Relaxed crystal structures

GdCI (C2/m), relaxed in r2SCAN+rVV10:
{"group": "C2/m", "cell": {"a": 7.305, "b": 3.941, "c": 10.506, "beta": 93.71}, "sites": [["Gd", "4i", 0.1437, 0, 0.1333], ["C", "4i", 0.4234, 0, 0.03], ["I", "4i", 0.1742, 0, 0.6661]]}

Hf3Ta4C6Cl2 (P-3m1), relaxed in r2SCAN+rVV10:
{"group": "P-3m1", "cell": {"a": 3.233, "c": 21.915}, "sites": [["Hf", "1a", 0, 0, 0], ["C", "2d", "1/3", "2/3", 0.062], ["Ta", "2d", "2/3", "1/3", 0.1196], ["C", "2c", 0, 0, 0.1756], ["Ta", "2d", "1/3", "2/3", 0.2342], ["C", "2d", "2/3", "1/3", 0.2923], ["Hf", "2c", 0, 0, 0.3454], ["Cl", "2d", "1/3", "2/3", 0.4295]]}

ScTa4C3F (P-3m1), relaxed in r2SCAN+rVV10:
{"group": "P-3m1", "cell": {"a": 3.144, "c": 26.961}, "sites": [["Ta", "2d", "1/3", "2/3", 0.0452], ["C", "2c", 0, 0, 0.0908], ["Ta", "2d", "2/3", "1/3", 0.1365], ["Ta", "2d", "1/3", "2/3", 0.227], ["C", "2c", 0, 0, 0.2707], ["Ta", "2d", "2/3", "1/3", 0.3187], ["C", "2d", "1/3", "2/3", 0.3672], ["Sc", "2c", 0, 0, 0.4138], ["F", "2d", "2/3", "1/3", 0.4577]]}

Hf2Ta3C3F (P-3m1), relaxed in r2SCAN+rVV10:
{"group": "P-3m1", "cell": {"a": 3.172, "c": 27.367}, "sites": [["Ta", "2d", "1/3", "2/3", 0.0441], ["C", "2c", 0, 0, 0.0872], ["Hf", "2d", "2/3", "1/3", 0.1384], ["C", "2d", "1/3", "2/3", 0.1898], ["Ta", "2c", 0, 0, 0.2323], ["Ta", "2d", "2/3", "1/3", 0.3219], ["C", "2d", "1/3", "2/3", 0.3666], ["Hf", "2c", 0, 0, 0.4112], ["F", "2d", "2/3", "1/3", 0.4602]]}

ScTa4C3F (P-3m1), relaxed in r2SCAN:
{"group": "P-3m1", "cell": {"a": 3.151, "c": 27.263}, "sites": [["Ta", "2d", "1/3", "2/3", 0.0449], ["C", "2c", 0, 0, 0.09], ["Ta", "2d", "2/3", "1/3", 0.1352], ["Ta", "2d", "1/3", "2/3", 0.225], ["C", "2c", 0, 0, 0.2683], ["Ta", "2d", "2/3", "1/3", 0.3158], ["C", "2d", "1/3", "2/3", 0.3638], ["Sc", "2c", 0, 0, 0.41], ["F", "2d", "2/3", "1/3", 0.4534]]}

ScTa4C3F (P-3m1), relaxed in r2SCAN+D4:
{"group": "P-3m1", "cell": {"a": 3.146, "c": 27.048}, "sites": [["Ta", "2d", "1/3", "2/3", 0.0451], ["C", "2c", 0, 0, 0.0906], ["Ta", "2d", "2/3", "1/3", 0.1362], ["Ta", "2d", "1/3", "2/3", 0.2265], ["C", "2c", 0, 0, 0.2701], ["Ta", "2d", "2/3", "1/3", 0.3179], ["C", "2d", "1/3", "2/3", 0.3662], ["Sc", "2c", 0, 0, 0.4127], ["F", "2d", "2/3", "1/3", 0.4564]]}
